Relaxed structures: amorphous SiO2/HfO2 with an oxide layer of 75% W and 25% Mg

Each slab has the added oxide between SiO2 below and HfO2 above. Learned potentials melted, quenched and relaxed it. DFT then relaxed only its middle, for up to 12 steps.

A slab (Hf24Mg2O116Si24W6), relaxed in r2SCAN:
172
Lattice="10.5 0 0 0 10.5 0 0 0 30" pbc="T T F"
O 6.931 1.698 5.125
O 7.755 9.486 5.35
O 6.355 4.455 5.355
O 8.863 3.273 5.474
O 6.727 7.056 5.625
O 9.401 7.14 5.712
Si 7.271 3.165 5.769
Si 6.895 0.259 5.927
O 5.298 10.439 5.929
O 0.881 2.665 5.962
O 4.234 6.1 6.04
Si 8.002 7.991 6.011
Si 5.842 5.8 6.17
O 1.516 6.285 6.178
O 3.029 1.208 6.547
Si 10.006 3.238 6.612
O 3.01 3.944 6.57
Si 10.464 6.344 6.719
Si 2.876 5.554 6.763
Si 2.219 2.569 6.881
Si 4.367 0.51 7.133
O 10.113 4.796 7.057
O 7.133 3.147 7.382
O 7.339 0.576 7.486
O 8.03 8.326 7.596
O 6.109 5.636 7.757
O 9.803 2.257 7.93
O 5.075 1.674 8.035
O 10.271 7.116 8.142
O 4.183 9.731 8.095
Si 6.678 1.872 8.253
O 2.779 5.827 8.363
O 1.797 2.549 8.461
Si 8.895 7.682 8.801
Si 0.33 2.061 9.148
O 1.892 9.173 9.154
Si 6.447 5.874 9.306
Si 3.336 9.86 9.524
O 0.325 0.548 9.629
O 7.739 6.847 9.564
O 7.312 1.871 9.723
O 3.979 3.721 9.684
Si 3.623 5.326 9.695
O 9.607 8.777 9.776
O 4.978 6.244 9.886
O 3.22 0.935 10.002
Si 0.542 9.506 9.992
O 6.927 4.578 10.148
O 9.896 2.702 10.364
Si 3.538 2.445 10.694
O 3.945 8.925 10.713
Si 8.467 2.088 10.841
O 2.721 5.639 10.993
O 2.135 3.117 11.337
O 1.003 9.292 11.536
O 8.581 0.636 11.627
Si 7.221 4.526 11.736
O 0.296 5.108 11.708
O 4.635 2.167 11.784
Si 1.844 4.625 11.908
O 7.828 3.039 11.99
O 5.969 9.531 12.083
O 8.287 5.597 12.236
Si 4.482 8.824 12.234
O 9.801 7.585 12.433
Si 9.774 5.964 12.645
O 5.924 4.681 12.66
Si 0.572 8.467 12.86
W 7.356 10.428 12.856
O 4.657 7.431 12.998
O 3.561 9.841 13.159
Mg 5.529 2.759 13.309
O 2.215 4.911 13.489
O 1.65 7.435 13.486
O 1.942 1.708 13.623
O 8.145 9.296 13.829
O 6.657 1.184 13.854
O 0.555 9.697 13.963
W 2.179 0.106 14.124
O 10.284 5.724 14.173
Hf 5.347 5.96 14.213
Si 1.396 6.053 14.391
O 7.116 6.626 14.681
O 4.99 3.848 14.816
O 2.628 0.224 15.791
O 1.8 6.225 15.889
O 8.508 0.103 15.975
O 4.447 5.921 16.006
W 7.999 6.84 16.369
O 5.612 10.305 16.406
W 4.494 3.94 16.637
O 8.262 5.225 16.83
O 9.47 7.748 16.764
O 3.908 2.253 16.961
W 7.238 0.221 17.11
O 3.184 8.563 17.143
O 6.625 7.62 17.236
O 7.114 1.935 17.485
Hf 2.948 6.701 17.526
O 5.925 4.082 17.604
Hf 3.857 10.37 17.579
O 3.113 4.516 17.718
O 7.699 9.751 18.624
O 0.805 2.832 18.663
O 2.311 0.588 18.783
O 1.368 6.824 18.841
O 4.876 1.262 19.044
O 4.732 6.524 18.977
Mg 10.056 7.855 18.965
O 4.889 9.287 18.991
O 8.512 3.978 19.137
Hf 3.045 2.641 19.214
O 8.256 6.994 19.203
Hf 6.331 7.896 19.288
O 8.578 1.582 19.444
Hf 6.574 2.797 19.414
W 9.927 2.898 19.748
O 4.728 3.558 19.773
O 10.185 9.59 20.165
O 2.514 4.284 20.307
Hf 1.582 0.019 20.632
Hf 4.746 5.379 20.645
Hf 8.335 5.582 20.602
Hf 8.356 10.449 20.615
Hf 4.886 0.004 20.67
Hf 1.42 5.854 20.656
O 6.709 4.334 20.77
O 10.227 4.313 20.867
O 6.66 9.365 20.861
O 6.595 1.47 21.041
O 3.003 1.62 21.04
O 6.463 6.748 21.039
O 3.127 9.488 20.99
O 10.368 1.635 21.087
O 10.095 6.822 21.082
O 3.152 6.683 21.185
O 4.867 5.648 22.748
O 8.37 5.641 22.749
O 1.366 0.396 22.753
O 4.869 0.397 22.753
O 8.364 0.391 22.75
O 1.361 5.645 22.751
O 1.367 2.922 22.942
O 4.866 2.923 22.939
O 8.366 2.917 22.945
O 1.367 8.172 22.942
O 4.866 8.174 22.94
O 8.368 8.168 22.942
Hf 3.116 1.806 23.234
Hf 6.615 1.804 23.235
Hf 10.117 1.803 23.234
Hf 3.115 7.057 23.232
Hf 6.615 7.055 23.23
Hf 10.116 7.051 23.235
Hf 1.366 4.389 24.333
Hf 4.867 4.39 24.33
Hf 8.367 4.388 24.334
Hf 1.367 9.639 24.335
Hf 4.867 9.64 24.333
Hf 8.366 9.637 24.333
O 3.117 0.431 24.705
O 6.617 0.43 24.709
O 10.114 0.428 24.705
O 3.115 5.681 24.701
O 6.616 5.682 24.701
O 10.114 5.679 24.71
O 3.117 3.24 24.759
O 6.613 3.241 24.76
O 10.118 3.238 24.76
O 3.118 8.489 24.761
O 6.615 8.489 24.757
O 10.117 8.488 24.761

A slab (Hf24Mg2O116Si24W6), relaxed in r2SCAN:
172
Lattice="10.5 0 0 0 10.5 0 0 0 30" pbc="T T F"
O 0.493 5.216 5.118
O 2.573 7.153 5.306
O 10.473 7.84 5.561
O 10.097 2.412 5.722
Si 1.056 6.641 5.744
O 5.292 7.533 5.826
O 3.752 9.564 5.858
O 7.954 8.522 5.971
Si 0.107 3.94 6.11
O 7.368 5.939 6.186
Si 3.743 7.962 6.158
O 5.491 1.182 6.325
Si 6.806 7.455 6.441
O 10.063 10.273 6.448
Si 9.496 8.738 6.513
O 2.925 1.389 6.597
Si 4.159 0.345 6.75
Si 9.605 1.288 6.83
O 1.523 3.655 6.814
O 8.011 1.134 6.858
O 6.892 3.44 6.979
O 9.396 4.462 7.048
Si 7.82 4.749 7.211
Si 6.64 1.864 7.256
O 1.114 6.364 7.336
Si 2.595 2.684 7.488
O 3.295 7.754 7.723
O 3.906 3.559 7.807
O 6.683 7.696 8.053
O 9.544 8.254 8.075
O 10.08 1.79 8.324
O 5.128 5.672 8.275
O 4.412 10.347 8.287
Si 2.109 6.927 8.468
O 7.615 5.301 8.73
O 6.284 1.548 8.821
O 2.072 2.208 8.924
Si 4.027 4.717 8.928
Si 6.416 6.373 8.938
O 2.726 5.636 9.248
O 1.319 7.965 9.428
Si 5.264 0.479 9.489
Si 0.556 2.357 9.48
Si 10.189 7.892 9.488
O 0.368 3.924 9.823
O 9.894 6.372 9.882
O 4.625 3.987 10.245
O 6.106 9.882 10.313
O 4.193 1.105 10.535
O 6.265 6.617 10.546
O 9.506 8.899 10.533
Si 10.092 5.025 10.709
O 0.253 1.505 10.816
O 8.631 4.45 11.018
Si 4.964 4.021 11.829
Si 6.026 9.511 11.891
Si 4.157 1.208 12.141
O 0.342 5.343 12.136
Si 5.68 6.726 12.11
O 5.049 8.244 12.135
Si 9.108 8.998 12.089
Si 10.031 1.402 12.254
O 6.503 3.72 12.266
O 4.559 5.525 12.279
O 7.53 9.156 12.348
O 8.701 2.281 12.406
Si 8.115 3.81 12.393
O 4.163 2.776 12.522
O 9.799 10.352 12.624
O 5.402 0.305 12.685
O 2.792 0.554 12.793
O 9.707 7.675 12.814
O 6.657 6.593 13.34
O 0.614 1.884 13.377
O 8.683 4.7 13.625
W 10.393 6.219 13.8
W 1.778 0.763 14.349
O 1.394 6.952 14.348
O 7.699 0.713 14.487
Mg 7.621 5.913 14.777
O 1.129 9.713 14.761
O 3.16 3.648 14.891
O 0.582 4.585 14.93
O 9.359 6.657 15.189
O 3.301 0.811 15.335
O 5.729 2.406 15.694
O 1.076 1.957 15.801
W 1.773 3.682 15.864
W 6.967 0.671 16.006
O 3.784 7.582 16.046
Mg 1.748 8.044 15.957
O 5.442 10.223 16.081
O 7.653 4.502 16.351
O 5.103 5.117 16.427
W 6.191 3.71 16.823
O 6.776 7.227 16.806
O 7.984 9.967 16.91
W 4.98 6.956 17.137
Hf 3.729 0.283 17.203
O 2.211 4.764 17.293
O 2.27 9.481 17.292
O 7.461 2.036 17.369
O 2.884 2.033 17.695
O 1.156 7.249 17.893
Hf 7.466 8.6 18.344
O 5.203 8.397 18.392
O 4.288 6.103 18.615
O 5.21 0.648 18.741
O 5.794 3.535 18.688
O 0.269 0.419 18.897
O 9.304 8.015 18.876
Hf 1.76 5.686 19.031
Hf 1.32 8.905 19.037
O 0.65 3.751 19.05
Hf 6.91 1.688 19.276
Hf 1.675 1.929 19.255
O 7.813 10.366 19.598
O 2.669 10.453 19.596
O 2.67 7.674 19.977
O 8.376 5.205 20.079
O 7.062 7.599 20.07
O 8.53 2.286 20.246
Hf 4.684 7.38 20.337
O 2.931 4.917 20.398
Hf 9.599 0.395 20.483
O 3.224 2.279 20.508
Hf 4.547 3.933 20.474
Hf 9.763 3.902 20.495
Hf 4.286 0.472 20.551
Hf 8.929 7.022 20.551
O 0.288 5.772 20.805
O 0.137 9.143 20.919
O 0.404 2.013 21.023
O 5.728 2.076 20.964
O 5.513 5.62 21.037
O 5.207 9.211 21.021
O 4.375 0.377 22.628
O 9.626 0.374 22.624
O 4.375 3.88 22.63
O 9.627 3.875 22.62
O 4.375 7.377 22.631
O 9.624 7.374 22.621
O 1.655 0.373 22.828
O 6.905 0.373 22.814
O 1.656 3.872 22.824
O 6.905 3.873 22.816
O 1.655 7.375 22.826
O 6.902 7.371 22.822
Hf 0.542 2.123 23.109
Hf 5.79 2.122 23.105
Hf 0.543 5.623 23.106
Hf 5.788 5.621 23.113
Hf 0.542 9.122 23.109
Hf 5.79 9.123 23.108
Hf 3.129 0.373 24.216
Hf 8.376 0.371 24.206
Hf 3.128 3.873 24.217
Hf 8.378 3.87 24.205
Hf 3.128 7.373 24.218
Hf 8.379 7.369 24.207
O 1.983 2.123 24.641
O 4.425 2.126 24.582
O 7.232 2.121 24.629
O 9.674 2.126 24.58
O 1.982 5.624 24.637
O 4.425 5.624 24.592
O 7.233 5.619 24.635
O 9.674 5.62 24.577
O 1.984 9.124 24.64
O 4.427 9.126 24.586
O 7.234 9.124 24.63
O 9.674 9.119 24.58

A slab (Hf24Mg2O116Si24W6), relaxed in r2SCAN:
172
Lattice="10.5 0 0 0 10.5 0 0 0 30" pbc="T T F"
O 1.396 0.926 5.201
O 4.021 1.155 5.242
O 2.792 8.955 5.247
O 6.609 2.054 5.396
O 0.823 3.657 5.506
O 9.337 1.757 5.648
Si 2.76 0.124 5.661
O 4.261 6.503 5.698
O 4.731 3.863 5.771
Si 0.438 2.083 5.891
Si 5.057 2.26 5.929
O 1.676 6.366 6.095
Si 2.963 7.455 6.078
O 9.622 5.495 6.307
Si 7.914 2.068 6.401
Si 0.707 5.04 6.445
Si 5.08 5.308 6.496
O 6.716 5.609 6.509
O 8.079 3.522 7.105
Si 8.201 5.135 7.078
O 2.84 0.066 7.28
O 0.707 1.94 7.473
O 5.08 1.998 7.542
O 7.493 1.018 7.592
O 3.342 8.028 7.555
O 5.368 9.921 7.855
O 1.086 4.467 7.957
O 4.499 5.243 8.025
Si 3.788 9.513 8.049
Si 6.01 0.874 8.271
O 8.447 5.785 8.535
Si 0.792 3.009 8.676
O 9.786 2.863 9.37
Si 4.433 5.75 9.55
O 0.436 6.433 9.6
O 9.08 8.156 9.597
O 3.396 9.513 9.644
Si 9.318 6.539 9.679
O 5.98 1.043 9.848
O 1.784 2.797 9.935
O 2.911 5.357 9.871
O 4.655 7.309 10.001
O 9.402 0.32 10.166
O 5.529 4.947 10.392
Si 9.351 1.892 10.607
Si 1.669 6.063 10.583
Si 9.253 9.303 10.73
Si 3.63 8.339 10.753
O 8.906 5.828 11.072
O 7.883 2.139 11.231
O 2.306 7.46 11.172
Si 6.339 1.637 11.303
Si 1.317 3.224 11.459
O 1.111 4.854 11.546
O 0.045 9.041 11.682
O 7.951 9.113 11.673
O 10.441 2.328 11.763
O 5.39 2.823 11.784
Si 5.52 4.44 11.938
O 4.21 9.041 12.109
O 6.041 0.497 12.391
O 6.988 4.74 12.531
O 2.248 2.735 12.649
Si 8.354 5.537 12.554
O 4.381 4.979 12.879
Si 5.258 9.792 13.088
Si 7.915 8.528 13.204
O 8.218 6.956 13.274
Si 0.217 9.21 13.293
O 9.328 4.633 13.526
O 6.38 8.785 13.621
O 0.938 7.726 13.72
O 1.159 10.341 13.795
Mg 1.217 1.686 13.939
Mg 3.26 3.851 13.856
O 9.205 9.24 13.926
O 1.796 5.043 14.437
O 4.561 10.389 14.47
O 2.968 2.187 15.127
O 10.344 2.524 15.075
W 1.413 6.638 15.064
O 7.68 3.367 15.345
W 9.292 3.913 15.267
O 10.192 5.746 15.627
O 7.435 7.984 15.637
O 3.051 6.986 15.742
W 3.88 0.86 15.909
O 0.69 7.529 16.621
O 2.723 10.4 16.724
O 4.496 4.342 16.986
O 4.95 1.639 17.127
O 9.365 4.271 17.24
W 6.965 7.932 17.262
O 5.644 6.69 17.383
Hf 3.701 6.036 17.473
O 1.614 5.236 17.633
W 10.296 6.133 17.574
O 5.752 9.283 17.561
O 8.592 6.695 17.666
O 8.503 9.201 17.888
Hf 5.111 3.285 18.542
O 7.053 2.431 18.859
O 3.147 2.529 18.973
O 0.33 7.486 18.983
O 3.35 7.696 18.977
O 10.494 2.627 19.161
Hf 8.537 3.79 19.27
O 6.783 4.887 19.29
O 3.612 5.039 19.318
O 10.251 5.146 19.321
Hf 1.668 3.846 19.434
O 7.044 7.898 19.437
O 10.313 10.141 19.445
O 3.373 10.252 19.396
Hf 1.697 9.044 19.586
Hf 5.115 9.192 19.57
O 6.947 10.333 19.595
W 8.558 9.332 19.682
O 5.107 2.493 20.574
Hf 3.368 1.343 20.721
Hf 10.441 1.378 20.758
Hf 6.855 1.491 20.77
Hf 6.763 6.281 20.754
Hf 3.466 6.47 20.784
Hf 10.464 6.53 20.816
O 8.62 2.584 20.916
O 5.084 7.721 20.917
O 9.014 8.013 20.872
O 1.675 2.523 21.055
O 1.646 5.212 21.114
O 1.724 7.781 21.084
O 5.117 0.031 21.238
O 8.677 0.096 21.232
O 8.62 5.364 21.189
O 1.611 10.489 21.182
O 5.123 5.278 21.35
O 3.401 1.179 22.903
O 6.891 1.179 22.903
O 10.391 1.179 22.901
O 3.399 6.428 22.902
O 6.893 6.43 22.902
O 10.396 6.43 22.9
O 3.398 3.898 23.092
O 6.9 3.899 23.093
O 10.396 3.899 23.09
O 3.395 9.149 23.101
O 6.889 9.148 23.102
O 10.391 9.15 23.104
Hf 1.647 5.013 23.378
Hf 5.148 5.016 23.378
Hf 8.647 5.014 23.38
Hf 1.643 10.261 23.385
Hf 5.143 10.266 23.39
Hf 8.64 10.262 23.387
Hf 3.395 2.427 24.485
Hf 6.895 2.428 24.487
Hf 10.394 2.426 24.484
Hf 3.394 7.674 24.49
Hf 6.89 7.673 24.491
Hf 10.392 7.673 24.49
O 1.643 1.127 24.857
O 5.144 1.131 24.866
O 8.641 1.128 24.86
O 1.644 3.569 24.903
O 5.146 3.574 24.905
O 8.648 3.572 24.909
O 1.643 6.374 24.856
O 5.144 6.376 24.86
O 8.644 6.376 24.858
O 1.643 8.817 24.913
O 5.14 8.82 24.919
O 8.639 8.818 24.914

A slab (Hf24Mg2O116Si24W6), relaxed in r2SCAN:
172
Lattice="10.5 0 0 0 10.5 0 0 0 30" pbc="T T F"
O 1.267 0.123 5.243
O 0.49 7.967 5.348
O 6.557 0.323 5.438
O 2.345 2.781 5.415
O 9.202 10.196 5.484
O 3.813 0.568 5.555
O 9.549 5.747 5.736
O 5.148 8.707 5.844
Si 0.176 9.542 5.815
Si 2.338 1.19 5.873
O 1.743 5.409 5.9
O 7.135 4.186 6.061
O 4.388 4.452 6.128
Si 0.481 6.482 6.133
Si 5.132 10.328 6.101
O 7.004 6.656 6.157
Si 2.765 4.144 6.27
Si 8.097 5.47 6.437
Si 7.849 10.387 6.369
Si 6.256 7.944 6.776
Si 5.749 4.013 6.952
O 7.51 8.94 7.039
O 0.181 9.492 7.43
O 1.971 1.234 7.456
O 5.652 2.505 7.506
O 7.8 0.941 7.63
O 5.297 0.058 7.726
O 0.517 6.892 7.708
O 2.685 3.723 7.841
O 8.501 5.274 8.012
O 5.387 7.601 8.106
Si 6.307 1.23 8.277
O 5.978 4.854 8.342
Si 0.326 8.301 8.498
Si 2.272 2.344 8.586
Si 7.37 5.179 9.169
O 9.501 8.313 9.428
O 1.615 8.572 9.429
O 1.023 2.826 9.511
O 3.329 1.67 9.606
Si 5.529 7.284 9.702
O 6.355 1.375 9.872
O 6.984 6.569 9.883
O 4.319 6.321 10.208
O 8.051 4.316 10.361
O 5.676 8.553 10.7
O 2.133 4.914 10.825
Si 1.28 3.529 10.966
O 9.748 6.301 11.026
Si 9.432 7.877 10.982
Si 1.774 8.791 11.019
Si 3.056 1.243 11.161
Si 3.183 6.058 11.343
O 2.382 10.261 11.279
Si 6.079 1.213 11.46
Si 9.115 4.873 11.482
O 10.338 3.82 11.619
O 2.528 7.525 11.628
O 0.229 8.717 11.674
O 4.519 1.249 11.816
O 2.091 2.38 11.806
O 8.152 8.322 11.796
Si 6.585 8.763 12.076
O 6.762 10.401 12.093
O 6.904 2.34 12.321
O 3.76 5.561 12.748
O 9.462 0.748 12.925
O 8.427 5.083 12.902
O 6.003 8.139 13.377
Mg 0.034 9.725 13.399
W 8.113 1.657 13.603
O 1.878 9.632 13.983
O 3.547 3.461 14.298
Si 3.497 5.097 14.284
O 8.904 3.074 14.425
Si 8.604 4.733 14.488
O 4.054 0.862 14.722
O 7.375 0.743 14.824
O 2.067 5.504 14.886
O 9.757 9.093 15.006
O 7.144 4.838 15.11
Mg 5.344 7.635 15.093
O 9.762 5.552 15.192
O 4.688 5.716 15.168
W 2.736 10.139 15.441
O 1.807 1.543 15.492
O 3.909 8.848 15.666
W 3.8 2.387 15.806
O 5.39 3.042 16.17
Hf 0.862 5.355 16.434
O 10.492 3.579 16.726
W 6.059 5.152 16.677
W 10.097 8.853 16.718
O 1.425 9.89 16.748
O 6.226 6.898 16.769
O 0.626 7.372 16.763
O 2.75 3.507 16.922
Hf 0.627 1.83 17.087
O 9.605 0.383 17.166
O 3.698 0.9 17.205
O 8.639 7.965 17.212
O 7.395 4.57 17.746
O 3.107 7.021 17.667
O 4.754 4.821 17.866
O 1.377 5.213 18.64
O 1.807 2.026 18.816
O 10.177 9.093 18.835
O 7.307 1.981 18.914
O 9.821 2.301 18.93
Hf 3.143 4.108 18.946
O 7.541 9.363 18.991
Hf 8.744 0.488 19.092
Hf 3.363 0.657 19.193
O 9.306 5.697 19.154
O 2.549 9.242 19.221
Hf 8.47 3.81 19.292
W 3.431 7.382 19.307
Hf 8.728 7.6 19.338
O 5.037 8.149 19.397
O 4.305 2.576 19.639
O 3.831 5.746 19.964
O 4.974 0.25 20.272
Hf 6.082 2.08 20.498
Hf 0.522 5.583 20.484
Hf 0.906 9.215 20.494
Hf 6.306 9.223 20.533
O 10.119 0.401 20.603
Hf 0.672 2.229 20.563
O 10.186 7.501 20.736
O 7.237 3.749 20.846
O 9.965 3.902 20.832
O 2.132 7.403 20.835
O 2.041 3.899 20.851
O 7.454 7.569 20.897
O 7.422 0.475 20.996
O 2.132 0.557 20.953
O 0.95 2.183 22.612
O 6.196 2.188 22.617
O 0.941 5.686 22.616
O 6.193 5.682 22.602
O 0.943 9.177 22.618
O 6.196 9.178 22.611
O 3.474 2.181 22.811
O 8.722 2.185 22.805
O 3.467 5.682 22.804
O 8.72 5.685 22.815
O 3.471 9.18 22.805
O 8.722 9.186 22.818
Hf 2.359 0.431 23.097
Hf 7.609 0.435 23.101
Hf 2.357 3.932 23.095
Hf 7.606 3.935 23.096
Hf 2.353 7.432 23.099
Hf 7.609 7.434 23.096
Hf 4.942 2.182 24.2
Hf 10.193 2.184 24.194
Hf 4.944 5.681 24.187
Hf 10.191 5.683 24.203
Hf 4.942 9.179 24.193
Hf 10.194 9.183 24.205
O 0.987 0.434 24.567
O 3.796 0.43 24.624
O 6.235 0.431 24.569
O 9.047 0.44 24.629
O 0.986 3.935 24.567
O 3.795 3.933 24.621
O 6.236 3.938 24.568
O 9.045 3.932 24.624
O 0.986 7.434 24.577
O 3.795 7.432 24.62
O 6.235 7.428 24.563
O 9.044 7.435 24.63

A slab (Hf24Mg2O116Si24W6), relaxed in r2SCAN:
172
Lattice="10.5 0 0 0 10.5 0 0 0 30" pbc="T T F"
O 7.506 3.908 5.109
O 5.923 6.235 5.299
O 10.264 2.8 5.386
Si 8.931 3.667 5.895
O 4.933 3.802 5.942
Si 6.281 4.722 5.87
O 3.517 6.931 5.928
O 5.306 8.948 5.941
O 1.143 0.468 6.017
O 2.437 2.69 6.023
O 4.754 1.205 6.234
O 9.44 5.187 6.205
Si 5.055 7.336 6.164
Si 0.943 2.064 6.302
O 1.452 8.335 6.423
Si 3.985 2.627 6.571
O 1.377 5.684 6.748
Si 2.263 7.018 6.931
Si 4.836 10.209 6.899
Si 1.723 9.815 7.001
O 8.547 2.899 7.278
O 3.308 9.922 7.327
O 6.855 5.044 7.359
Si 10.419 5.594 7.426
O 5.298 7.05 7.752
O 0.447 2.175 7.871
O 3.798 2.827 8.176
O 10.167 6.987 8.203
O 5.816 10.239 8.205
Si 6.586 6.3 8.344
O 7.691 7.498 8.409
O 1.031 9.946 8.423
Si 9.658 3 8.456
O 2.628 7.058 8.511
O 10.247 4.505 8.609
Si 9.039 7.502 9.288
Si 5.951 0.246 9.719
Si 4.087 2.54 9.727
O 9.577 8.955 9.714
O 5.522 1.8 9.864
O 6.374 5.8 9.864
Si 0.626 9.37 9.859
O 9.215 2.609 9.963
Si 2.372 6.891 10.07
O 7.478 0.043 10.251
O 2.926 1.565 10.276
O 1.816 5.393 10.516
O 1.455 8.127 10.494
O 4.108 3.92 10.553
O 8.64 6.706 10.648
O 4.981 9.853 10.664
O 0.817 0.034 10.922
O 3.764 6.644 10.928
Si 3.267 5.091 11.249
Si 7.096 6.421 11.209
Si 1.84 1.177 11.397
Si 9.71 2.553 11.523
O 0.838 2.433 11.582
O 6.345 7.844 11.611
Si 8.052 10.376 11.756
Si 5.506 9.146 12.024
O 8.994 1.151 12.116
O 8.872 9.114 12.348
O 7.036 5.519 12.485
O 2.626 0.644 12.703
O 9.291 3.503 12.725
O 6.649 10.209 12.686
O 3.189 4.793 12.831
O 4.229 9.035 13.019
Mg 7.759 4.251 13.646
O 4.896 2.856 13.689
Si 3.349 10.196 13.795
Si 4.012 4.118 14.036
Mg 9.365 1.82 14.151
Hf 8.448 8.824 14.234
O 0.931 2.224 14.298
O 7.37 2.339 14.273
O 6.585 7.955 14.527
O 4.477 0.543 14.615
O 5.078 5.241 14.617
O 9.927 7.703 14.801
O 8.959 0.052 14.941
O 2.348 9.759 14.97
W 5.882 1.671 15.062
O 2.911 3.841 15.222
W 5.375 6.896 15.339
O 3.877 7.658 15.512
O 8.11 4.65 15.626
W 1.381 2.961 15.798
O 6.698 0.356 15.962
O 0.328 4.439 16.172
O 9.893 2.281 16.259
O 5.366 2.733 16.412
Hf 10.311 7.816 16.689
O 1.993 1.613 16.84
O 0.089 9.863 16.826
Hf 2.113 10.077 16.937
W 9.089 3.945 16.985
O 6.004 6.679 16.978
O 8.387 8.533 17.028
Hf 8.665 0.342 17.06
O 7.847 2.447 17.304
O 9.403 6.152 17.427
O 1.701 8.051 17.597
O 2.363 4.009 18.054
O 3.848 9.447 18.076
Hf 7.685 6.905 18.16
Hf 6.139 3.1 18.316
O 7.534 4.741 18.397
O 7.044 10.449 18.615
O 9.817 3.815 18.684
O 9.526 0.744 18.861
O 4.428 2.147 19.011
O 4.919 4.615 18.952
O 1.618 10.256 19.073
O 3.451 6.94 19.439
W 2.465 8.419 19.392
Hf 5.441 9.504 19.438
W 3.216 3.471 19.453
O 6.004 7.584 19.517
O 8.644 7.55 19.773
O 7.128 2.439 19.968
Hf 0.563 0.976 20.269
O 2.026 2.399 20.26
Hf 8.59 3.941 20.278
O 1.003 7.82 20.272
Hf 8.099 0.697 20.388
Hf 5.033 5.955 20.463
O 3.547 9.315 20.624
O 9.579 2.283 20.849
O 3.338 4.714 20.902
O 6.719 4.997 21.002
O 9.908 5.29 21.025
O 9.889 10.008 21.092
O 6.525 10.077 21.059
Hf 9.796 7.267 21.195
O 1.309 0.943 22.678
O 4.81 0.947 22.678
O 8.31 0.942 22.679
O 1.308 6.19 22.662
O 4.806 6.194 22.661
O 8.312 6.191 22.665
O 1.309 3.661 22.863
O 4.811 3.666 22.865
O 8.313 3.661 22.861
O 1.308 8.916 22.869
O 4.811 8.919 22.873
O 8.309 8.915 22.869
Hf 3.059 4.777 23.143
Hf 6.563 4.777 23.142
Hf 10.062 4.778 23.144
Hf 3.059 10.03 23.16
Hf 6.561 10.031 23.163
Hf 10.059 10.03 23.161
Hf 1.31 2.193 24.26
Hf 4.811 2.195 24.26
Hf 8.312 2.195 24.26
Hf 1.308 7.436 24.251
Hf 4.809 7.437 24.251
Hf 8.309 7.439 24.253
O 3.061 0.895 24.636
O 6.561 0.898 24.637
O 10.063 0.896 24.637
O 3.058 6.14 24.619
O 6.558 6.143 24.615
O 10.063 6.141 24.621
O 3.059 3.338 24.676
O 6.563 3.34 24.675
O 10.06 3.34 24.679
O 3.058 8.581 24.68
O 6.56 8.583 24.684
O 10.057 8.583 24.682
